Relaxed structures from a DFT study of the Σ17 (223)[1-10] symmetric tilt grain boundary in CsCl-type RuAl

They can include metastable forms and reference structures, such as a clean host or a free molecule. Learned potentials proposed many of the starting structures, and made any amorphous part.

One form of the boundary (34 Al and 34 Ru atoms), relaxed in r2SCAN:
68
Lattice="4.2186 0 0 -2.1093 8.697 0 0 0 25.2525" pbc="T T T"
Al 3.164 0.776 0.226
Ru 3.164 3.324 0.599
Al -1.055 5.88 0.858
Ru -1.055 8.459 1.256
Al 1.055 2.3 1.721
Ru 1.055 4.827 1.975
Al 1.055 7.373 2.151
Ru 3.164 1.323 2.878
Al 3.164 3.855 3.164
Ru -1.055 6.427 3.402
Al 1.055 0.338 3.754
Ru 1.055 2.822 4.445
Al 1.055 5.336 4.416
Ru 1.055 7.94 4.618
Al 3.164 1.786 5.77
Ru -1.055 4.357 5.77
Al -1.055 6.882 5.77
Ru 1.055 7.94 6.921
Ru 1.055 2.822 7.095
Al 1.055 5.336 7.123
Al 1.055 0.338 7.785
Ru -1.055 6.427 8.137
Al 3.164 3.855 8.375
Ru 3.164 1.323 8.662
Al 1.055 7.373 9.388
Ru 1.055 4.827 9.565
Al 1.055 2.3 9.819
Ru -1.055 8.459 10.284
Al -1.055 5.88 10.681
Ru 3.164 3.324 10.941
Al 3.164 0.776 11.314
Ru 1.055 6.894 11.802
Al 1.055 4.348 12.083
Ru 1.055 1.803 12.363
Al -1.055 7.921 12.852
Ru -1.055 5.373 13.225
Al 3.164 2.817 13.484
Ru 3.164 0.238 13.882
Al 1.055 6.397 14.347
Ru 1.055 3.87 14.601
Al 1.055 1.324 14.777
Ru -1.055 7.374 15.504
Al -1.055 4.842 15.791
Ru 3.164 2.27 16.028
Al 1.055 8.359 16.38
Al 1.055 3.361 17.042
Ru 1.055 5.875 17.071
Ru 1.055 0.757 17.244
Al 3.164 1.815 18.396
Ru 3.164 4.34 18.396
Al -1.055 6.911 18.396
Ru 1.055 0.757 19.548
Al 1.055 3.361 19.75
Ru 1.055 5.875 19.721
Al 1.055 8.359 20.412
Ru 3.164 2.27 20.764
Al -1.055 4.842 21.001
Ru -1.055 7.374 21.288
Al 1.055 1.324 22.015
Ru 1.055 3.87 22.191
Al 1.055 6.397 22.445
Ru 3.164 0.238 22.91
Al 3.164 2.817 23.308
Ru -1.055 5.373 23.567
Al -1.055 7.921 23.94
Ru 1.055 1.803 24.429
Al 1.055 4.348 24.709
Ru 1.055 6.894 24.99

One form of the boundary (66 Al and 66 Ru atoms), relaxed in r2SCAN:
132
Lattice="8.4373 0 0 -2.1093 8.697 0 0 0 24.5034" pbc="T T T"
Ru 1.053 3.298 0.22
Ru 5.275 3.308 0.228
Al 1.058 5.882 0.499
Al 5.269 5.877 0.481
Ru 5.275 8.446 0.925
Ru 1.053 8.451 0.939
Al 3.163 2.28 1.311
Al 7.384 2.277 1.314
Ru -1.05 4.848 1.574
Ru 3.159 4.851 1.577
Al -1.051 7.474 2.02
Al 3.161 7.471 2.014
Ru 1.054 1.293 2.522
Ru 5.273 1.293 2.525
Al 1.051 3.829 2.712
Al 5.276 3.828 2.707
Ru 1.053 6.407 2.999
Ru 5.275 6.396 2.961
Al 3.163 0.267 3.524
Al 7.383 0.254 3.47
Ru 3.165 2.835 3.944
Al -1.052 5.38 3.94
Al 3.162 5.384 3.941
Ru 7.38 2.831 3.969
Ru -1.082 7.937 4.804
Ru 3.193 7.921 4.797
Al 5.25 1.728 5.197
Al 1.074 1.759 5.192
Al 5.281 6.766 5.237
Ru 1.073 4.344 5.257
Ru 5.254 4.3 5.255
Al 1.049 6.866 5.303
Ru 3.165 2.848 6.523
Ru 7.378 2.79 6.526
Al -1.048 5.364 6.497
Al 3.157 5.442 6.502
Ru 3.17 0.305 6.801
Al 7.382 0.268 6.913
Ru 5.282 6.424 7.508
Ru 1.047 6.39 7.573
Al 1.05 3.819 7.773
Al 5.276 3.843 7.781
Ru 1.081 1.283 7.897
Ru 5.25 1.293 7.906
Al -1.056 7.482 8.506
Al 3.166 7.486 8.507
Ru -1.056 4.882 8.878
Ru 3.165 4.884 8.871
Al 3.163 2.322 9.16
Al 7.384 2.324 9.188
Ru 1.056 8.494 9.442
Ru 5.273 8.497 9.479
Al 1.056 5.895 10.025
Al 5.272 5.906 10.002
Ru 1.058 3.314 10.246
Ru 5.27 3.315 10.249
Al 1.053 0.782 10.591
Al 5.276 0.782 10.598
Ru -1.047 6.945 11.015
Ru 3.156 6.947 11.016
Al -1.057 4.359 11.353
Al 3.166 4.364 11.356
Ru 3.166 1.768 11.699
Ru 7.382 1.78 11.721
Al 1.055 7.929 12.138
Al 5.273 7.936 12.111
Ru 1.053 5.389 12.48
Ru 5.275 5.399 12.472
Al 1.059 2.82 12.733
Al 5.27 2.815 12.751
Ru 5.275 0.246 13.191
Ru 1.053 0.251 13.177
Al -1.056 6.42 13.566
Al 3.165 6.417 13.563
Ru 3.169 3.846 13.828
Ru 7.378 3.849 13.825
Al 3.167 1.226 14.265
Al 7.379 1.223 14.272
Ru 1.055 7.404 14.777
Ru 5.274 7.404 14.773
Al 1.052 4.869 14.958
Al 5.277 4.868 14.963
Ru 1.053 2.301 15.212
Ru 5.275 2.289 15.25
Al -1.055 8.443 15.722
Al 3.165 8.43 15.776
Al 3.166 3.313 16.193
Al 7.38 3.317 16.192
Ru -1.052 5.866 16.221
Ru 3.163 5.862 16.196
Ru 3.135 0.776 17.049
Ru 7.41 0.759 17.056
Al 5.254 6.938 17.444
Al 1.078 6.969 17.449
Al 1.047 1.931 17.489
Ru 1.074 4.397 17.507
Ru 5.255 4.353 17.509
Al 5.279 1.83 17.554
Al 7.376 3.333 18.749
Al 3.171 3.255 18.754
Ru 3.163 5.849 18.775
Ru -1.05 5.907 18.777
Ru 3.158 8.392 19.053
Al -1.054 8.429 19.165
Ru 1.046 2.273 19.76
Ru 5.281 2.307 19.824
Al 1.052 4.854 20.032
Al 5.278 4.878 20.025
Ru 5.247 7.414 20.149
Ru 1.078 7.403 20.158
Al 3.162 1.211 20.758
Al 7.384 1.215 20.758
Ru 3.163 3.813 21.122
Ru 7.384 3.815 21.13
Al -1.056 6.373 21.439
Al 3.165 6.375 21.411
Ru 1.055 0.2 21.73
Ru 5.272 0.203 21.693
Al 1.056 2.791 22.253
Al 5.272 2.802 22.277
Ru 1.058 5.382 22.5
Ru 5.27 5.383 22.497
Al 1.052 7.915 22.85
Al 5.275 7.915 22.843
Ru 3.172 1.75 23.268
Ru 7.375 1.752 23.267
Al -1.052 4.338 23.604
Al 3.162 4.333 23.608
Ru -1.054 6.917 23.973
Ru 3.162 6.929 23.951
Al 1.055 0.761 24.362
Al 5.273 0.768 24.39

One form of the boundary (66 Al and 66 Ru atoms), relaxed in r2SCAN:
132
Lattice="8.4373 0 0 2.1093 8.697 0 0 0 24.4699" pbc="T T T"
Ru 2.108 7.707 0.204
Ru 6.333 7.721 0.19
Al 4.224 1.599 0.452
Al 8.435 1.589 0.454
Ru 4.22 4.173 0.909
Ru 8.441 4.161 0.905
Al 4.222 6.691 1.281
Al 8.439 6.689 1.268
Ru 2.11 0.571 1.555
Ru 6.33 0.57 1.566
Al 2.11 3.172 1.921
Al 6.331 3.191 1.976
Ru 2.105 5.676 2.527
Ru 6.34 5.721 2.494
Al 2.113 8.229 2.665
Al 6.325 8.251 2.658
Ru 4.202 2.135 2.953
Ru 8.457 2.118 2.955
Al 4.217 4.675 3.478
Al 8.449 4.651 3.473
Al 2.114 1.106 3.92
Al 6.327 1.103 3.937
Ru 4.218 7.245 3.922
Ru 8.436 7.217 3.908
Ru 6.336 3.717 4.721
Ru 4.206 0.02 5.187
Ru 2.105 3.561 5.204
Al 2.121 6.127 5.175
Al 6.314 6.182 5.188
Ru 2.123 8.69 5.192
Al 4.335 2.476 5.253
Al 8.324 2.451 5.254
Ru 6.328 1.18 6.442
Ru 8.438 7.242 6.436
Al 2.111 1.017 6.461
Ru 4.215 7.172 6.46
Al 4.205 4.612 6.881
Al 8.446 4.59 6.87
Ru 4.167 2.005 7.528
Ru 8.488 1.999 7.534
Al 2.117 8.127 7.709
Al 6.318 8.127 7.7
Ru 2.092 5.61 7.819
Ru 6.341 5.607 7.816
Al 6.328 3.106 8.441
Al 2.108 3.139 8.475
Ru 2.11 0.471 8.836
Ru 6.326 0.498 8.812
Al 4.213 6.587 9.106
Al 8.439 6.595 9.083
Ru 4.225 4.069 9.434
Ru 8.429 4.066 9.442
Al 4.207 1.488 9.984
Al 8.445 1.488 9.99
Ru 2.091 7.623 10.187
Ru 6.343 7.616 10.181
Al 2.112 5.084 10.528
Al 6.323 5.08 10.542
Ru 2.109 2.54 10.978
Ru 6.325 2.523 10.961
Al 4.215 8.641 11.316
Al 8.437 8.646 11.336
Ru 8.44 6.066 11.633
Ru 4.213 6.067 11.651
Al 4.221 3.525 12.074
Al 8.431 3.53 12.069
Ru 4.214 0.976 12.425
Ru 8.438 0.99 12.439
Al 2.112 7.107 12.689
Al 6.322 7.098 12.687
Ru 2.106 4.536 13.14
Ru 6.327 4.524 13.144
Al 2.107 2.008 13.503
Al 6.324 2.006 13.516
Ru 4.217 8.127 13.801
Ru 8.436 8.126 13.79
Al 4.215 5.506 14.211
Al 8.436 5.525 14.156
Ru 4.207 2.976 14.729
Ru 8.441 3.02 14.762
Al 4.221 0.446 14.893
Al 8.434 0.468 14.9
Ru 2.089 6.579 15.19
Ru 6.345 6.562 15.188
Al 2.098 4.046 15.708
Al 6.33 4.022 15.713
Ru 2.111 1.48 16.143
Ru 6.328 1.452 16.157
Al 4.219 7.594 16.172
Al 8.432 7.591 16.155
Ru 4.211 4.98 16.955
Ru 8.423 0.007 17.427
Al 4.233 2.515 17.423
Al 8.425 2.57 17.41
Ru 8.442 5.136 17.439
Ru 6.341 8.677 17.422
Al 2.223 6.246 17.489
Al 6.212 6.221 17.488
Ru 2.108 1.455 18.671
Ru 6.332 1.525 18.694
Ru 4.219 7.517 18.677
Al 8.436 7.68 18.696
Al 2.101 4.107 19.105
Al 6.342 4.085 19.116
Ru 2.058 6.698 19.769
Ru 6.38 6.692 19.763
Al 4.229 0.57 19.935
Al 8.43 0.57 19.944
Ru 4.206 3.09 20.051
Ru 8.454 3.087 20.054
Al 4.219 5.591 20.676
Al 8.439 5.558 20.71
Ru 4.221 8.199 21.047
Ru 8.437 8.226 21.071
Al 2.107 2.102 21.318
Al 6.334 2.11 21.341
Ru 2.118 4.631 21.677
Ru 6.322 4.627 21.669
Al 2.101 7.209 22.225
Al 6.339 7.209 22.218
Ru 4.203 1.081 22.416
Ru 8.456 1.074 22.422
Al 4.223 3.617 22.777
Al 8.435 3.613 22.763
Ru 4.221 6.174 23.196
Ru 8.438 6.157 23.213
Al 2.11 0.051 23.571
Al 6.331 0.056 23.551
Ru 2.107 2.631 23.868
Ru 6.333 2.63 23.886
Al 2.116 5.167 24.304
Al 6.326 5.172 24.309

One form of the boundary (34 Al and 34 Ru atoms), relaxed in r2SCAN:
68
Lattice="4.2186 0 0 -2.1093 8.697 0 0 0 25.167" pbc="T T T"
Ru 2.109 5.122 0.196
Al 2.109 7.665 0.613
Ru 0 1.521 0.852
Al 0 4.128 1.278
Ru 0 6.658 1.714
Al 2.109 0.481 1.961
Ru 2.109 3.065 2.214
Al 2.109 5.665 2.778
Ru 2.109 8.191 3.223
Al 0 2.068 3.279
Ru 0 4.642 3.892
Al 0 7.105 4.309
Ru 2.109 1.033 4.526
Al 2.109 3.585 4.536
Ru 0 2.461 5.747
Ru 2.109 6.001 5.747
Al 2.109 8.569 5.747
Ru 2.109 1.033 6.969
Al 2.109 3.585 6.959
Al 0 7.105 7.186
Ru 0 4.642 7.603
Al 0 2.068 8.216
Ru 2.109 8.191 8.272
Al 2.109 5.665 8.717
Ru 2.109 3.065 9.281
Al 2.109 0.481 9.534
Ru 0 6.658 9.781
Al 0 4.128 10.217
Ru 0 1.521 10.643
Al 2.109 7.665 10.882
Ru 2.109 5.122 11.299
Al 2.109 2.547 11.772
Ru 2.109 0 12.039
Al 0 6.15 12.307
Ru 0 3.575 12.78
Al 0 1.032 13.196
Ru 2.109 7.176 13.436
Al 2.109 4.569 13.861
Ru 2.109 2.039 14.298
Al 0 8.216 14.545
Ru 0 5.632 14.798
Al 0 3.032 15.361
Ru 0 0.506 15.807
Al 2.109 6.629 15.862
Ru 2.109 4.055 16.475
Al 2.109 1.592 16.892
Al 0 5.112 17.12
Ru 0 7.664 17.11
Al 0 0.128 18.331
Ru 0 2.696 18.331
Ru 2.109 6.236 18.331
Al 0 5.112 19.542
Ru 0 7.664 19.552
Al 2.109 1.592 19.77
Ru 2.109 4.055 20.186
Al 2.109 6.629 20.8
Ru 0 0.506 20.855
Al 0 3.032 21.301
Ru 0 5.632 21.864
Al 0 8.216 22.117
Ru 2.109 2.039 22.364
Al 2.109 4.569 22.801
Ru 2.109 7.176 23.226
Al 0 1.032 23.466
Ru 0 3.575 23.882
Al 0 6.15 24.355
Ru 2.109 0 24.623
Al 2.109 2.547 24.89

One form of the boundary (34 Al and 34 Ru atoms), relaxed in r2SCAN:
68
Lattice="4.2186 0 0 -2.1093 8.697 0 0 0 25.254" pbc="T T T"
Al 1.055 3.401 0.274
Ru 1.055 5.948 0.529
Al 1.055 8.523 0.921
Ru 3.164 2.397 1.402
Al -1.055 4.927 1.619
Ru -1.055 7.5 1.953
Al 1.055 1.404 2.461
Ru 1.055 3.936 2.903
Al 1.055 6.491 2.992
Ru 3.164 0.365 3.497
Al 3.164 2.855 3.953
Ru -1.055 5.455 4.196
Al -1.055 8.015 4.338
Ru 1.055 1.865 5.378
Al 1.055 4.379 5.432
Ru 1.055 6.892 5.5
Al 3.164 0.564 5.998
Ru -1.055 5.45 6.669
Ru -1.055 8.051 6.825
Al 3.164 2.948 6.984
Al 1.055 6.39 7.91
Ru 1.055 3.837 7.973
Al 1.055 1.366 8.366
Ru -1.055 7.371 9.047
Al -1.055 4.764 9.243
Ru 3.164 2.252 9.49
Al 1.055 8.411 10.032
Ru 1.055 5.84 10.326
Al 1.055 3.275 10.602
Ru 1.055 0.682 10.946
Al -1.055 6.799 11.57
Ru 3.164 4.276 11.744
Al 3.164 1.717 12.059
Ru 1.055 7.854 12.526
Al 1.055 5.296 12.901
Ru 1.055 2.749 13.156
Al 1.055 0.174 13.548
Ru -1.055 6.3 14.029
Al 3.164 3.77 14.246
Ru 3.164 1.197 14.58
Al 1.055 7.293 15.088
Ru 1.055 4.761 15.53
Al 1.055 2.206 15.619
Ru -1.055 8.332 16.124
Al -1.055 5.842 16.58
Ru 3.164 3.242 16.823
Al 3.164 0.682 16.965
Ru 1.055 6.832 18.005
Ru 1.055 1.805 18.127
Al 1.055 4.318 18.059
Al -1.055 8.133 18.625
Ru 3.164 3.247 19.296
Ru 3.164 0.646 19.452
Al -1.055 5.749 19.611
Al 1.055 2.307 20.537
Ru 1.055 4.86 20.6
Al 1.055 7.331 20.993
Ru 3.164 1.326 21.674
Al 3.164 3.933 21.87
Ru -1.055 6.445 22.117
Al 1.055 0.285 22.659
Ru 1.055 2.856 22.953
Al 1.055 5.422 23.229
Ru 1.055 8.015 23.573
Al 3.164 1.898 24.197
Ru -1.055 4.421 24.371
Al -1.055 6.98 24.686
Ru 1.055 0.843 25.153

The cleaved cell (34 Al and 34 Ru atoms, net moment 3.4 μB), relaxed in r2SCAN:
68
Lattice="4.2186 0 0 -2.1093 8.697 0 0 0 38.2525" pbc="T T F"
Ru 1.058 7.832 7.049
Al 1.058 5.267 7.276
Ru 1.058 2.796 7.615
Al 1.058 0.282 7.943
Ru -1.052 6.462 8.155
Al 3.167 3.882 8.633
Ru 3.167 1.292 8.828
Al 1.058 7.398 9.475
Ru 1.058 4.86 9.721
Al 1.058 2.307 10.064
Ru -1.052 8.453 10.431
Al -1.052 5.892 10.795
Ru 3.167 3.331 11.138
Al 3.167 0.773 11.477
Ru 1.058 6.906 11.916
Al 1.058 4.356 12.239
Ru 1.058 1.782 12.537
Al -1.052 7.905 13.008
Ru -1.052 5.363 13.371
Al 3.167 2.808 13.66
Ru 3.167 0.227 14.045
Al 1.058 6.394 14.48
Ru 1.058 3.867 14.763
Al 1.058 1.314 14.946
Ru -1.052 7.367 15.66
Al -1.052 4.839 15.945
Ru 3.167 2.266 16.195
Al 1.058 8.352 16.535
Al 1.058 3.355 17.201
Ru 1.058 5.874 17.237
Ru 1.058 0.743 17.409
Al 3.167 1.817 18.557
Ru -1.052 4.343 18.555
Al -1.052 6.915 18.567
Ru 1.058 0.769 19.714
Al 1.058 3.37 19.91
Ru 1.058 5.881 19.888
Al 1.058 8.36 20.573
Ru 3.167 2.278 20.922
Al -1.052 4.855 21.165
Ru -1.052 7.386 21.462
Al 1.058 1.338 22.179
Ru 1.058 3.892 22.349
Al 1.058 6.416 22.638
Ru 3.167 0.248 23.071
Al 3.167 2.835 23.447
Ru -1.052 5.395 23.733
Al -1.052 7.935 24.12
Ru 1.058 1.82 24.588
Al 1.058 4.384 24.872
Ru 1.058 6.922 25.216
Al 3.167 0.77 25.604
Ru 3.167 3.341 25.966
Al -1.052 5.907 26.274
Ru -1.052 8.469 26.697
Al 1.058 2.341 27.121
Ru 1.058 4.894 27.39
Al 1.058 7.452 27.769
Ru 3.167 1.3 28.135
Al 3.167 3.863 28.465
Ru -1.052 6.421 28.78
Al 1.058 0.309 29.223
Ru 1.058 2.901 29.666
Al 1.058 5.413 29.897
Ru 1.058 7.934 30.337
Al 3.167 1.805 30.56
Ru -1.052 4.348 30.927
Al -1.052 6.849 31.203

The cleaved cell (34 Al and 34 Ru atoms, net moment 2.3 μB), relaxed in r2SCAN:
68
Lattice="4.2186 0 0 -2.1093 8.697 0 0 0 38.2525" pbc="T T F"
Al -1.052 6.765 6.852
Ru 3.167 4.119 7.317
Ru 1.058 7.917 7.691
Al 1.058 5.481 8.137
Ru 1.058 2.983 8.391
Al 1.058 0.3 8.773
Ru -1.052 6.382 9.253
Ru 3.167 1.346 9.722
Al 3.167 3.879 9.717
Al 1.058 7.481 10.235
Ru 1.058 4.902 10.645
Al 1.058 2.324 10.927
Ru -1.052 8.48 11.308
Al -1.052 5.917 11.771
Ru 3.167 3.336 12.115
Al 3.167 0.788 12.346
Ru 1.058 6.949 12.787
Al 1.058 4.407 13.17
Ru 1.058 1.828 13.432
Al -1.052 7.938 13.895
Ru -1.052 5.4 14.299
Al 3.167 2.838 14.609
Ru 3.167 0.257 14.935
Al 1.058 6.425 15.375
Ru 1.058 3.895 15.689
Al 1.058 1.338 15.842
Ru -1.052 7.394 16.56
Al -1.052 4.862 16.866
Ru 3.167 2.28 17.115
Al 1.058 8.373 17.432
Al 1.058 3.38 18.124
Ru 1.058 5.893 18.131
Ru 1.058 0.773 18.309
Al 3.167 1.818 19.478
Ru -1.052 4.345 19.478
Al -1.052 6.916 19.454
Ru 1.058 0.742 20.615
Al 1.058 3.348 20.833
Ru 1.058 5.866 20.787
Al 1.058 8.343 21.478
Ru 3.167 2.265 21.841
Al -1.052 4.838 22.085
Ru -1.052 7.365 22.37
Al 1.058 1.314 23.078
Ru 1.058 3.87 23.272
Al 1.058 6.393 23.547
Ru 3.167 0.223 23.971
Al 3.167 2.811 24.375
Ru -1.052 5.368 24.659
Al -1.052 7.906 25.015
Ru 1.058 1.789 25.484
Al 1.058 4.347 25.794
Ru 1.058 6.888 26.127
Al 3.167 0.757 26.489
Ru 3.167 3.341 26.905
Al -1.052 5.891 27.254
Ru -1.052 8.439 27.572
Al 1.058 2.317 27.996
Ru 1.058 4.862 28.318
Al 1.058 7.418 28.636
Ru 3.167 1.282 28.982
Al 3.167 3.868 29.426
Ru -1.052 6.455 29.838
Al 1.058 0.269 30.078
Ru 1.058 2.792 30.547
Al 1.058 5.358 30.741
Ru 1.058 7.89 31.103
Al 3.167 1.694 31.401
